Relaxed structures from a DFT study of these cases:
- (cyclopentadienyl)tris(dimethylamido)hafnium adsorbed on a full inhibitor layer of 1-hexyne (bound by BuCCH → C6H9* + ½ H2; 5.4 per nm²) on bare W(110)
- the reaction HfCp(NMe2)3 → C11H22HfN3* + H* (by C-H scission; HfCp(NMe2)3 = (cyclopentadienyl)tris(dimethylamido)hafnium) at a full inhibitor layer of 1-hexyne (bound by BuCCH → C6H9* + ½ H2; 5.4 per nm²) on bare W(110)
- the reaction HfCp(NMe2)3 → Hf(C5H5)(NMe2)2* + NMe2* (HfCp(NMe2)3 = (cyclopentadienyl)tris(dimethylamido)hafnium) at a full inhibitor layer of 1-hexyne (bound by BuCCH → C6H9* + ½ H2; 5.4 per nm²) on bare W(110)
- (cyclopentadienyl)tris(dimethylamido)hafnium adsorbed on a full inhibitor layer of 1-hexyne (bound by BuCCH → C6H9* + ½ H2; 5.4 per nm²), less one molecule per cell, on bare W(110)
- the reaction HfCp(NMe2)3 → C11H22HfN3* + H* (by C-H scission; HfCp(NMe2)3 = (cyclopentadienyl)tris(dimethylamido)hafnium) at a full inhibitor layer of 1-hexyne (bound by BuCCH → C6H9* + ½ H2; 5.4 per nm²), less one molecule per cell, on bare W(110)
- the reaction HfCp(NMe2)3 → Hf(C5H5)(NMe2)2* + NMe2* (HfCp(NMe2)3 = (cyclopentadienyl)tris(dimethylamido)hafnium) at a full inhibitor layer of 1-hexyne (bound by BuCCH → C6H9* + ½ H2; 5.4 per nm²), less one molecule per cell, on bare W(110)

They can include metastable forms and reference structures, such as a clean host or a free molecule. Learned potentials proposed many of the starting structures, and made any amorphous part.

A slab (C59H95HfN3W84), relaxed in r2SCAN+rVV10 with the first 42 atoms held:
242
Lattice="12.9382 0 0 -5.9863 11.47 0 0 0 32.5" pbc="T T F"
W 3.862 0.273 6
W 11.586 0.819 6
W 6.373 1.365 6
W 1.159 1.912 6
W 8.883 2.458 6
W 3.669 3.004 6
W -1.545 3.55 6
W 6.179 4.096 6
W 0.965 4.643 6
W 8.69 5.189 6
W 3.476 5.735 6
W -1.738 6.281 6
W 5.986 6.827 6
W 0.772 7.374 6
W 8.497 7.92 6
W 3.283 8.466 6
W -1.931 9.012 6
W 5.793 9.558 6
W 0.579 10.104 6
W -4.635 10.651 6
W 3.09 11.197 6
W 0 0 8.235
W 7.724 0.546 8.235
W 2.51 1.092 8.235
W 10.235 1.639 8.235
W 5.021 2.185 8.235
W -0.193 2.731 8.235
W 7.531 3.277 8.235
W 2.317 3.823 8.235
W 10.042 4.37 8.235
W 4.828 4.916 8.235
W -0.386 5.462 8.235
W 7.338 6.008 8.235
W 2.124 6.554 8.235
W -3.09 7.101 8.235
W 4.635 7.647 8.235
W -0.579 8.193 8.235
W 7.145 8.739 8.235
W 1.931 9.285 8.235
W -3.283 9.832 8.235
W 4.441 10.378 8.235
W -0.772 10.924 8.235
W 11.593 0.812 10.441
W 1.142 1.914 10.446
W -1.559 3.554 10.449
W 0.972 4.635 10.45
W 3.467 5.747 10.442
W 5.998 6.812 10.438
W 3.303 8.46 10.435
W 5.786 9.567 10.435
W 3.854 0.275 10.462
W 6.37 1.363 10.532
W 8.887 2.454 10.476
W 3.651 2.994 10.496
W 6.17 4.094 10.477
W 8.693 5.189 10.546
W -1.727 6.274 10.478
W 0.783 7.375 10.497
W 8.491 7.928 10.465
W -1.929 9.01 10.538
W 0.577 10.097 10.45
W -4.626 10.664 10.507
W 3.084 11.183 10.484
W 10.227 1.599 12.638
W -0.183 2.74 12.587
W 2.284 3.887 12.623
W 4.794 4.883 12.643
W 2.157 6.546 12.639
W 4.631 7.65 12.578
W 7.12 8.738 12.635
W 12.901 0.002 12.692
W 7.722 0.479 12.731
W 2.526 1.106 12.742
W 4.976 2.158 12.743
W 10.088 4.27 12.748
W -0.371 5.471 12.673
W 7.223 5.995 12.717
W 1.936 9.268 12.68
W 4.505 10.391 12.664
W 7.534 3.268 12.805
W -3.098 7.078 12.789
W -0.571 8.116 12.759
W -3.356 9.791 12.757
W -0.767 10.911 12.754
C 8.015 7.308 13.947
C 0.689 1.338 14.01
C 8.568 1.768 13.991
C 5.719 3.507 14.012
C -2.059 5.584 14.005
C 3.739 9.054 13.955
C 0.224 9.416 14.019
C -2.551 11.072 14.023
C 1.41 2.53 14.16
C 3.062 7.847 14.214
C 4.144 0.767 14.32
C 9.32 2.91 14.308
C 6.4 4.703 14.293
C -1.382 6.771 14.324
C -4.24 8.483 14.289
C 0.967 10.565 14.297
H 2.148 4.304 15.115
C 1.846 3.277 15.4
H 3.099 6.22 15.604
C 2.848 7.288 15.614
C 9.717 3.245 15.74
H 10.806 3.342 15.742
C 6.618 5.221 15.714
H 6.243 6.25 15.749
H 6.61 9.329 15.682
H -5.28 10.727 15.706
H 2.504 10.759 15.729
C 1.42 10.928 15.704
C 4.442 1.171 15.759
H 4.47 2.258 15.823
H 2.74 2.82 15.817
C -1.179 7.221 15.771
H 1.779 7.339 15.85
C -4.221 8.855 15.765
H 7.297 0.533 15.851
H 7.695 5.305 15.89
H -0.1 7.263 15.946
H -1.523 8.253 15.862
H 5.462 0.862 15.991
H -0.146 3.761 16.049
H 9.343 4.24 15.993
H -3.296 9.372 16.016
C 7.525 9.73 16.14
H 8.678 7.928 16.349
H 2.452 0.783 16.532
H 9.614 1.24 16.526
C 0.782 3.374 16.484
H 4.711 7.899 16.517
H 4.889 4.421 16.727
H -1.413 5.321 16.734
H -2.891 6.252 16.666
C 3.636 7.975 16.725
H 3.407 9.046 16.727
C 3.497 0.598 16.81
C 9.316 2.252 16.822
H 0.559 2.359 16.839
H 6.294 3.365 16.773
C 5.982 4.415 16.836
C -1.811 6.335 16.837
H 0.971 9.105 16.772
C 0.757 10.176 16.847
H -0.333 10.269 16.783
H 8.226 2.236 16.939
H -2.382 10.979 16.85
H 1.17 5.311 17.326
C 1.249 4.262 17.634
C 7.336 9.833 17.646
H 5.286 10.536 17.58
H 12.468 0.355 17.677
H 2.318 4.085 17.808
H 11.067 2.568 18.004
H -2.167 8.922 18.033
C 6.242 10.818 18.032
H 3.675 2.285 18.126
C 9.982 2.619 18.144
H 3.609 6.311 18.083
C 3.322 7.37 18.088
H 7.101 8.84 18.051
H -4.656 10.131 18.109
H 7.052 0.322 18.222
C 3.795 1.197 18.18
C 6.374 4.993 18.192
H 6.092 6.053 18.218
H 2.234 7.382 18.24
H 2.343 10.605 18.222
C 1.253 10.713 18.182
H 7.469 4.967 18.28
C -1.551 6.841 18.257
H 4.852 1.027 18.419
H 9.756 3.667 18.382
H -0.482 7.071 18.367
H -3.452 7.835 18.55
C -2.384 8.051 18.655
H -0.579 4.208 18.801
C 0.49 4.038 18.933
H -1.755 6.033 18.964
H 9.819 0.683 19.1
H 1.862 0.793 19.083
H 5.09 8.113 19.107
H 6.103 10.861 19.115
C 4.007 8.087 19.241
C 2.924 0.639 19.296
C 9.584 1.728 19.311
H 0.619 3.011 19.286
H 4.658 4.331 19.343
H 3.666 9.122 19.32
H 6.017 3.205 19.364
C 5.75 4.266 19.373
H 0.813 8.962 19.386
C 0.618 10.038 19.386
H -0.466 10.173 19.377
H -2.901 11.034 19.414
H 8.511 1.794 19.514
H 0.838 4.712 19.72
H -2.207 8.327 19.698
H 7.358 7.111 19.958
H 10.112 2.01 20.224
H 9.21 5.802 20.181
H 3.807 7.598 20.197
H 3.148 1.114 20.254
H 6.085 4.686 20.324
H 0.999 10.445 20.326
H -4.475 9.511 20.429
H 8.564 4.207 20.618
H 10.306 4.507 20.671
C 9.323 4.963 20.872
C 7.234 7.704 20.852
C 7.807 8.973 21.097
H -0.564 7.74 21.257
H -1.567 9.954 21.382
C 6.453 7.35 21.981
H 5.891 6.435 22.099
N 9.224 5.396 22.249
H -1.224 6.423 22.25
C -1.035 7.497 22.222
C -2.005 9.665 22.349
N -2.268 8.242 22.415
C 7.386 9.4 22.377
H -2.917 10.246 22.491
Hf 8.871 7.339 22.765
C 6.549 8.398 22.922
H -5.285 10.328 22.861
H 8.645 3.496 22.987
H 10.388 3.792 22.978
H -0.299 7.737 23.005
C 9.41 4.272 23.144
H -1.289 9.973 23.126
H 6.077 8.427 23.893
H 9.366 4.596 24.183
H 7.065 6.103 24.792
N 8.867 7.191 24.794
H -2.292 8.224 25.183
C 7.768 6.561 25.494
C -3.118 7.759 25.723
H 7.206 7.275 26.116
H 8.126 5.762 26.161
H -2.702 6.989 26.389
H -3.582 8.523 26.367

A slab (C59H95HfN3W84), relaxed in r2SCAN+rVV10 with the first 42 atoms held:
242
Lattice="12.9382 0 0 -5.9863 11.47 0 0 0 32.5" pbc="T T F"
W 3.862 0.273 6
W 11.586 0.819 6
W 6.373 1.365 6
W 1.159 1.912 6
W 8.883 2.458 6
W 3.669 3.004 6
W -1.545 3.55 6
W 6.179 4.096 6
W 0.965 4.643 6
W 8.69 5.189 6
W 3.476 5.735 6
W -1.738 6.281 6
W 5.986 6.827 6
W 0.772 7.374 6
W 8.497 7.92 6
W 3.283 8.466 6
W -1.931 9.012 6
W 5.793 9.558 6
W 0.579 10.104 6
W -4.635 10.651 6
W 3.09 11.197 6
W 0 0 8.235
W 7.724 0.546 8.235
W 2.51 1.092 8.235
W 10.235 1.639 8.235
W 5.021 2.185 8.235
W -0.193 2.731 8.235
W 7.531 3.277 8.235
W 2.317 3.823 8.235
W 10.042 4.37 8.235
W 4.828 4.916 8.235
W -0.386 5.462 8.235
W 7.338 6.008 8.235
W 2.124 6.554 8.235
W -3.09 7.101 8.235
W 4.635 7.647 8.235
W -0.579 8.193 8.235
W 7.145 8.739 8.235
W 1.931 9.285 8.235
W -3.283 9.832 8.235
W 4.441 10.378 8.235
W -0.772 10.924 8.235
W 11.592 0.812 10.441
W 1.141 1.913 10.446
W -1.559 3.555 10.448
W 0.974 4.635 10.448
W 3.467 5.745 10.443
W 5.998 6.811 10.441
W 3.304 8.46 10.435
W 5.786 9.566 10.437
W 3.854 0.274 10.463
W 6.371 1.362 10.533
W 8.887 2.453 10.477
W 3.651 2.992 10.495
W 6.171 4.093 10.477
W 8.691 5.189 10.548
W -1.728 6.276 10.476
W 0.785 7.375 10.497
W 8.488 7.928 10.467
W -1.93 9.011 10.539
W 0.578 10.098 10.451
W -4.627 10.664 10.508
W 3.084 11.183 10.485
W 10.227 1.6 12.641
W -0.181 2.743 12.585
W 2.284 3.88 12.625
W 4.788 4.88 12.647
W 2.16 6.538 12.644
W 4.632 7.647 12.579
W 7.12 8.735 12.64
W 12.897 0.002 12.689
W 7.723 0.48 12.735
W 2.518 1.113 12.749
W 4.975 2.156 12.738
W 10.089 4.273 12.742
W -0.365 5.474 12.668
W 7.218 5.992 12.729
W 1.939 9.267 12.681
W 4.503 10.39 12.666
W 7.534 3.267 12.806
W -3.102 7.081 12.792
W -0.566 8.12 12.75
W -3.361 9.791 12.759
W -0.765 10.908 12.757
C 0.682 1.347 13.994
C 8.571 1.769 13.997
C 5.719 3.499 14.007
C -2.059 5.586 13.994
C 8.014 7.306 13.959
C 3.739 9.05 13.956
C 0.228 9.419 14.019
C -2.556 11.072 14.019
C 1.401 2.539 14.19
C 3.064 7.842 14.214
C 4.14 0.767 14.31
C 9.316 2.92 14.305
C 6.394 4.697 14.303
C -1.377 6.772 14.303
C -4.247 8.485 14.302
C 0.977 10.563 14.305
H 2.463 3.996 15.375
C 1.739 3.178 15.526
H 0.034 4.469 15.596
H 3.068 6.204 15.591
C 2.86 7.281 15.615
C 4.43 1.19 15.742
C 9.686 3.3 15.734
C 6.575 5.189 15.739
C -1.178 7.228 15.742
H 6.618 9.455 15.668
H -5.203 10.797 15.658
H 2.54 10.784 15.704
C 1.451 10.918 15.71
H 4.251 2.261 15.832
H 10.769 3.436 15.752
H 6.219 6.223 15.78
H -1.351 8.305 15.792
C -4.246 8.871 15.778
H 7.297 0.516 15.878
H 5.501 1.073 15.921
H 1.801 7.372 15.879
H 9.277 4.288 15.952
H 7.646 5.248 15.96
H -0.119 7.093 15.989
H -3.293 9.323 16.053
C 7.552 9.821 16.119
H 2.238 2.44 16.156
C 0.516 3.731 16.249
H -0.205 2.916 16.386
H 4.772 7.834 16.447
H 8.567 7.959 16.372
H -3.07 6.484 16.455
H 9.673 1.325 16.608
H 4.787 4.387 16.628
H 2.576 0.563 16.677
H 6.17 3.314 16.733
C 3.709 7.939 16.699
H 3.511 9.016 16.71
H 1.039 9.06 16.732
H -2.146 10.833 16.732
C 3.658 0.439 16.819
C 9.289 2.327 16.835
C 5.871 4.366 16.808
C -2.026 6.52 16.784
H 8.197 2.239 16.887
H -1.714 5.476 16.882
C 0.846 10.13 16.861
H -0.242 10.239 16.864
H 1.717 5.031 17.468
H 5.327 10.72 17.529
H 12.54 0.516 17.556
C 0.86 4.36 17.599
C 7.362 9.977 17.62
H 0.03 4.993 17.928
H 3.682 6.27 18.049
H -2.284 8.259 18.015
C 6.291 11.004 17.962
H 10.925 2.869 18.114
C -1.932 7.225 18.129
C 3.435 7.337 18.072
H 7.103 9.004 18.056
H -4.624 10.267 18.076
C 4.076 0.928 18.198
H 3.949 2.014 18.24
C 9.831 2.804 18.179
C 6.165 4.889 18.21
H 5.962 5.966 18.237
H 2.503 10.463 18.185
C 1.416 10.603 18.192
H 7.252 0.215 18.277
H 5.152 0.757 18.319
H 2.359 7.39 18.277
H 1.967 2.664 18.392
H 9.482 3.828 18.354
H 7.238 4.779 18.415
H -0.879 7.299 18.429
C 1.162 3.338 18.687
H 0.282 2.723 18.899
H 9.159 6.42 18.91
H 5.278 8.011 18.999
H 6.158 11.109 19.042
H 4.289 4.226 19.071
H 9.75 0.885 19.186
C -2.731 6.523 19.213
C 4.203 8.016 19.198
C 3.324 0.277 19.346
H 2.255 0.503 19.303
C 5.36 4.183 19.292
H 3.9 9.06 19.311
H -2.558 10.659 19.317
C 9.44 1.919 19.354
H 5.638 3.128 19.359
H -2.338 5.519 19.392
H 0.99 8.828 19.365
C 0.807 9.905 19.398
H -0.275 10.052 19.426
H 8.357 1.921 19.505
H 1.463 3.82 19.619
H -2.712 7.062 20.162
H 4.039 7.513 20.154
H -4.23 9.153 20.23
H 3.698 0.619 20.314
H 9.906 2.258 20.283
H 5.521 4.631 20.272
H 1.221 10.284 20.335
H 7.246 6.782 20.499
H 8.66 4.529 20.673
H -1.832 9.045 21.102
C -4.495 9.224 21.297
H -0.719 4.86 21.437
C 7.332 6.161 21.377
H 7.411 8.893 21.41
H 10.602 4.158 21.54
C 8.086 4.973 21.472
H -4.456 10.291 21.563
C -1.517 4.556 22.135
N -3.599 8.451 22.128
C -2.27 9.041 22.113
H -2.294 10.084 22.461
C 6.723 6.396 22.631
H -1.109 3.734 22.744
C 7.95 4.469 22.788
H -1.584 8.492 22.763
H 6.095 7.237 22.888
N -1.95 5.661 22.963
Hf 9.183 6.649 23.078
H 8.42 3.578 23.178
H -0.004 6.49 23.157
C 7.103 5.348 23.506
C -0.831 6.11 23.778
H -0.424 5.284 24.381
H 6.809 5.246 24.54
H -1.136 6.905 24.461
H -4.027 9.332 24.75
N -3.686 7.286 25.012
H 9.606 5.309 25.639
C -3.939 8.602 25.555
C 9.398 6.298 26.061
H 8.071 8.631 26.148
H -3.125 8.921 26.223
H 8.493 6.216 26.684
H -2.705 6.546 26.733

A slab (C53H86HfN3W84), relaxed in r2SCAN+rVV10 with the first 42 atoms held:
227
Lattice="12.9382 0 0 -5.9863 11.47 0 0 0 32.5" pbc="T T F"
W 3.862 0.273 6
W 11.586 0.819 6
W 6.373 1.365 6
W 1.159 1.912 6
W 8.883 2.458 6
W 3.669 3.004 6
W -1.545 3.55 6
W 6.179 4.096 6
W 0.965 4.643 6
W 8.69 5.189 6
W 3.476 5.735 6
W -1.738 6.281 6
W 5.986 6.827 6
W 0.772 7.374 6
W 8.497 7.92 6
W 3.283 8.466 6
W -1.931 9.012 6
W 5.793 9.558 6
W 0.579 10.104 6
W -4.635 10.651 6
W 3.09 11.197 6
W 0 0 8.235
W 7.724 0.546 8.235
W 2.51 1.092 8.235
W 10.235 1.639 8.235
W 5.021 2.185 8.235
W -0.193 2.731 8.235
W 7.531 3.277 8.235
W 2.317 3.823 8.235
W 10.042 4.37 8.235
W 4.828 4.916 8.235
W -0.386 5.462 8.235
W 7.338 6.008 8.235
W 2.124 6.554 8.235
W -3.09 7.101 8.235
W 4.635 7.647 8.235
W -0.579 8.193 8.235
W 7.145 8.739 8.235
W 1.931 9.285 8.235
W -3.283 9.832 8.235
W 4.441 10.378 8.235
W -0.772 10.924 8.235
W 3.86 0.282 10.42
W 11.6 0.812 10.446
W 5.78 9.566 10.439
W 6.38 1.376 10.513
W 1.161 1.907 10.469
W 8.889 2.46 10.48
W 3.662 3.003 10.481
W -1.544 3.548 10.467
W 6.175 4.101 10.483
W 0.979 4.634 10.456
W 3.466 5.751 10.453
W -1.729 6.273 10.479
W 5.996 6.812 10.46
W 0.781 7.381 10.506
W 8.483 7.919 10.462
W 3.294 8.467 10.45
W -1.946 8.999 10.496
W 0.563 10.112 10.463
W -4.631 10.649 10.479
W 3.079 11.189 10.496
W 8.691 5.191 10.562
W 10.23 1.602 12.641
W -0.164 2.738 12.635
W 2.304 3.861 12.641
W 4.622 7.652 12.613
W 7.132 8.752 12.615
W -3.294 9.862 12.623
W 12.921 0.001 12.687
W 2.529 1.084 12.65
W 4.993 2.135 12.691
W 4.801 4.88 12.65
W -0.36 5.48 12.682
W 2.155 6.537 12.66
W 1.931 9.277 12.702
W 4.511 10.396 12.676
W -0.804 10.893 12.651
W 7.678 0.494 12.768
W 7.549 3.279 12.822
W 10.096 4.282 12.753
W 7.23 6.017 12.772
W -3.088 7.094 12.784
W -0.607 8.14 12.752
C 0.807 1.321 13.971
C 8.574 1.769 14.002
C 5.694 3.45 14.011
C -2.056 5.612 14.001
C 8.041 7.378 14.004
C 3.722 9.07 13.959
C 0.163 9.492 13.96
C 1.542 2.503 14.187
C 3.008 7.878 14.221
C -4.182 8.572 14.173
C 9.316 2.923 14.307
C 6.373 4.65 14.311
C -1.372 6.794 14.33
C 0.883 10.646 14.304
H -3.396 10.289 15.206
H 6.963 10.078 15.295
H 2.607 3.928 15.391
C -3.957 9.366 15.448
C 1.98 3.034 15.537
C 2.687 7.434 15.639
C 9.686 3.277 15.743
H 2.625 6.339 15.682
H 5.52 1.045 15.839
H 10.776 3.188 15.826
C 6.571 5.113 15.754
H 6.423 6.195 15.791
C -1.16 7.203 15.787
H -1.148 8.294 15.85
C 1.007 10.951 15.789
H 9.473 4.334 15.908
H 1.686 7.806 15.884
H 7.822 0.161 15.973
H 2.643 2.286 15.995
H 0.176 4.111 15.983
H 7.62 4.956 16.026
H -1.131 10.902 15.998
H -0.152 6.878 16.07
H -3.327 8.807 16.143
C 7.653 9.757 16.09
C 5.691 0.071 16.316
H 1.217 10.012 16.319
H -3.184 6.728 16.4
H 4.689 7.623 16.427
C 0.831 3.379 16.475
H 7.196 8.866 16.541
H 1.341 0.254 16.637
H 0.222 2.483 16.647
H 4.623 4.65 16.56
H 3.691 9.047 16.628
H 9.287 1.383 16.684
H 7.931 2.5 16.722
H 5.789 3.351 16.734
C 3.673 7.952 16.681
H 11.812 0.296 16.769
C 9.022 2.437 16.822
C 5.677 4.441 16.789
C -2.161 6.63 16.786
H -1.989 5.555 16.901
C -5.168 10.881 17.106
H 1.909 4.855 17.593
C 6.404 11.345 17.598
C 5.661 0.214 17.828
C 1.343 3.938 17.797
H 4.149 1.766 17.889
H -4.546 10.558 17.948
H 3.507 0.131 17.991
H -2.262 8.39 18.025
H 5.826 10.511 18.006
C -2.055 7.318 18.145
C 3.311 7.5 18.09
H 6.482 0.861 18.152
C 9.448 2.892 18.212
H 2.059 3.231 18.233
C 6.015 4.938 18.191
H 5.892 6.027 18.219
H 3.447 6.416 18.168
C 4.332 0.773 18.309
H 10.526 2.722 18.324
H 9.305 3.976 18.292
H 2.243 7.685 18.265
H -0.145 10.705 18.29
H 12.476 0.635 18.38
H 7.078 4.753 18.386
H -0.523 4.884 18.364
H -1.018 7.256 18.501
C 0.236 4.229 18.798
H 8.908 6.749 18.833
H 5.2 8.071 19.001
H -0.262 3.308 19.109
H 4.11 4.435 19.112
C -2.995 6.731 19.188
C 4.126 8.205 19.164
H 3.925 9.279 19.155
H 8.794 1.111 19.266
C 8.691 2.198 19.334
H 7.625 2.434 19.285
H 5.362 3.219 19.341
C 5.18 4.295 19.29
H 4.298 0.862 19.396
H -2.736 5.692 19.407
H 0.621 4.716 19.696
H 7.191 9.691 19.697
H -3.241 10.645 19.927
H -2.961 7.292 20.123
H 3.891 7.829 20.162
H 4.737 11.308 20.204
H 1.873 1.501 20.282
H 9.053 2.505 20.316
H 5.416 4.719 20.269
C 7.873 9.501 20.511
C -3.751 10.011 20.636
H 11.458 2.087 20.711
H 3.376 2.172 20.949
C 2.295 2.063 21.123
H 1.861 3.075 21.082
C 4.957 11.04 21.249
H 5.173 9.973 21.284
C 11.698 1.763 21.736
C 7.597 8.721 21.658
N 12.042 0.352 21.775
H 4.033 11.214 21.823
H 6.675 8.2 21.867
C -3.216 9.544 21.863
H -0.418 2.377 22.106
H -2.231 9.767 22.247
N 2.006 1.421 22.388
H 10.809 1.973 22.351
C -4.199 8.747 22.491
Hf -5.071 11.17 22.456
H 3.66 2.26 23.411
H -4.104 8.254 23.447
C 2.565 2.176 23.488
H 2.168 3.204 23.508
H 2.321 1.703 24.439
H 11.592 0.203 24.507
N -5.35 10.996 24.465
H -3.393 10.308 24.828
C 6.366 11.287 25.186
C -4.33 10.493 25.36
H 5.962 10.39 25.68
H -4.634 9.554 25.847
H 12.524 0.568 25.972
H -4.112 11.216 26.16

A slab (C53H86HfN3W84), relaxed in r2SCAN+rVV10 with the first 42 atoms held:
227
Lattice="12.9382 0 0 -5.9863 11.47 0 0 0 32.5" pbc="T T F"
W 3.862 0.273 6
W 11.586 0.819 6
W 6.373 1.365 6
W 1.159 1.912 6
W 8.883 2.458 6
W 3.669 3.004 6
W -1.545 3.55 6
W 6.179 4.096 6
W 0.965 4.643 6
W 8.69 5.189 6
W 3.476 5.735 6
W -1.738 6.281 6
W 5.986 6.827 6
W 0.772 7.374 6
W 8.497 7.92 6
W 3.283 8.466 6
W -1.931 9.012 6
W 5.793 9.558 6
W 0.579 10.104 6
W -4.635 10.651 6
W 3.09 11.197 6
W 0 0 8.235
W 7.724 0.546 8.235
W 2.51 1.092 8.235
W 10.235 1.639 8.235
W 5.021 2.185 8.235
W -0.193 2.731 8.235
W 7.531 3.277 8.235
W 2.317 3.823 8.235
W 10.042 4.37 8.235
W 4.828 4.916 8.235
W -0.386 5.462 8.235
W 7.338 6.008 8.235
W 2.124 6.554 8.235
W -3.09 7.101 8.235
W 4.635 7.647 8.235
W -0.579 8.193 8.235
W 7.145 8.739 8.235
W 1.931 9.285 8.235
W -3.283 9.832 8.235
W 4.441 10.378 8.235
W -0.772 10.924 8.235
W 3.86 0.278 10.426
W 5.782 9.568 10.44
W 11.602 0.814 10.451
W 6.374 1.375 10.506
W 1.161 1.907 10.47
W 8.891 2.46 10.475
W 3.66 3.001 10.48
W -1.544 3.55 10.471
W 6.17 4.104 10.474
W 0.978 4.634 10.457
W 3.465 5.753 10.45
W -1.726 6.272 10.485
W 5.996 6.816 10.455
W 0.779 7.382 10.512
W 8.486 7.919 10.462
W 3.291 8.469 10.452
W -1.942 8.997 10.504
W 0.56 10.107 10.469
W -4.631 10.649 10.481
W 3.082 11.187 10.49
W 8.693 5.189 10.56
W 10.231 1.599 12.649
W -0.165 2.736 12.638
W 2.306 3.865 12.639
W 4.802 4.884 12.64
W 4.624 7.654 12.608
W 7.135 8.752 12.618
W -3.289 9.855 12.626
W 12.926 0 12.696
W 7.673 0.49 12.73
W 2.53 1.079 12.652
W 4.989 2.138 12.692
W -0.358 5.482 12.685
W 2.154 6.543 12.661
W 1.931 9.274 12.71
W 4.512 10.396 12.674
W -0.8 10.894 12.673
W 7.536 3.277 12.792
W 10.097 4.264 12.774
W 7.233 6.017 12.756
W -3.076 7.079 12.783
W -0.601 8.153 12.787
C 8.553 1.765 13.948
C 0.81 1.319 13.986
C 5.692 3.455 14.01
C -2.053 5.602 14.005
C 8.039 7.362 13.999
C 3.724 9.072 13.959
C 0.183 9.508 14.018
C 1.545 2.504 14.174
C 3.032 7.87 14.23
C -4.173 8.545 14.159
C 9.236 2.942 14.308
C 6.375 4.656 14.293
C -1.358 6.776 14.344
C 0.897 10.678 14.322
H -3.32 10.248 15.138
H 2.584 4.035 15.26
C -3.868 9.325 15.414
H 7.058 10.075 15.428
C 2.034 3.1 15.476
C 6.566 5.168 15.723
H 2.857 6.297 15.68
C 2.782 7.391 15.652
C 1.289 11.075 15.748
H 7.175 0.688 15.846
C 9.333 3.219 15.799
H 6.19 6.195 15.758
C -1.135 7.135 15.81
H 2.364 10.875 15.832
H 2.786 2.423 15.9
H 7.637 5.247 15.927
H 1.747 7.633 15.917
H -1.153 8.22 15.917
H 0.157 4.001 16.016
H 9.662 4.241 15.976
H -1.436 10.42 16.048
H -0.114 6.828 16.067
H -3.192 8.763 16.061
H 10.019 1.218 16.2
H 5.041 1.332 16.248
H 11.289 2.423 16.153
H 8.326 3.115 16.217
C 7.806 9.732 16.158
H -3.135 6.574 16.419
H 4.761 7.824 16.394
C 10.269 2.242 16.503
C 0.939 3.392 16.49
H 1.558 0.22 16.639
H 7.375 8.846 16.645
H 6.17 3.287 16.711
H 4.801 4.375 16.68
C 3.719 8.003 16.688
H 3.593 9.093 16.681
H 0.465 2.447 16.781
C 5.892 4.342 16.809
C -2.105 6.488 16.793
H 0.643 9.289 16.767
H -1.896 5.414 16.852
C 0.543 10.374 16.876
C -0.933 10.748 16.962
H 12.084 0.264 17.085
C 4.81 0.768 17.155
C -4.884 10.841 17.165
H 3.766 0.967 17.408
H 1.853 5.094 17.421
C 1.494 4.103 17.717
H -1.39 10.186 17.784
H 1.034 10.639 17.821
C 6.764 11.292 17.829
H -4.151 10.512 17.911
H 5.427 1.166 17.967
C 10.181 2.365 18.023
H 2.374 3.555 18.075
H 3.698 6.388 18.109
C 3.469 7.46 18.089
H -2.291 8.165 18.122
H 8.015 2.148 18.184
C 6.276 4.854 18.193
H 6.092 5.935 18.239
C -2.014 7.106 18.184
H 10.219 3.424 18.303
H 7.357 4.728 18.327
H 2.402 7.549 18.326
H 6.231 10.45 18.28
H 8.918 0.646 18.386
H 11.061 1.901 18.477
H -0.413 4.766 18.502
H -0.971 7.089 18.523
H -0.011 0.557 18.619
C 8.929 1.718 18.604
C 0.479 4.235 18.841
H 8.986 6.444 18.885
H 5.358 8.113 18.936
C 4.287 8.184 19.148
H 0.161 3.252 19.197
H 4.452 4.281 19.22
C -2.907 6.414 19.203
H 4.03 9.246 19.176
H 5.741 3.087 19.331
C 5.534 4.159 19.325
H -2.627 5.365 19.325
H 7.657 9.41 19.592
H 2.121 1.055 19.685
H 8.882 1.84 19.689
H 0.889 4.782 19.694
H -2.722 10.226 19.742
H 3.817 1.487 19.984
H 4.116 7.771 20.145
H 2.539 2.696 20.188
H -2.848 6.896 20.181
C 2.784 1.634 20.339
H 5.822 4.559 20.3
H 5.009 11.31 20.268
C -4.613 9.262 20.426
C -3.27 9.692 20.504
H 11.822 2.002 20.766
H 5.628 9.88 21.109
C 5.397 10.937 21.229
C 7.998 8.625 21.647
N 12.545 0.218 21.652
N 2.618 1.257 21.726
C -0.733 1.632 21.73
C -2.764 9.315 21.773
H 7.044 8.189 21.903
H 0.138 2.231 22.003
H 4.576 11.023 21.957
H -1.765 9.512 22.136
Hf -4.5 11.098 22.203
H 4.501 2.003 22.351
H 11.416 1.813 22.476
H 3.164 3.153 22.475
C -3.796 8.653 22.476
C 3.428 2.089 22.587
H -3.73 8.256 23.478
H 3.283 1.813 23.632
N -4.515 11.239 24.235
H 12.472 0.555 24.411
H -2.566 10.475 24.467
C 0.363 0.237 25.043
C -3.415 10.806 25.07
H 2.928 0.152 25.715
H 0.66 1.089 25.673
H -3.703 9.974 25.733
H 6.946 10.92 25.718
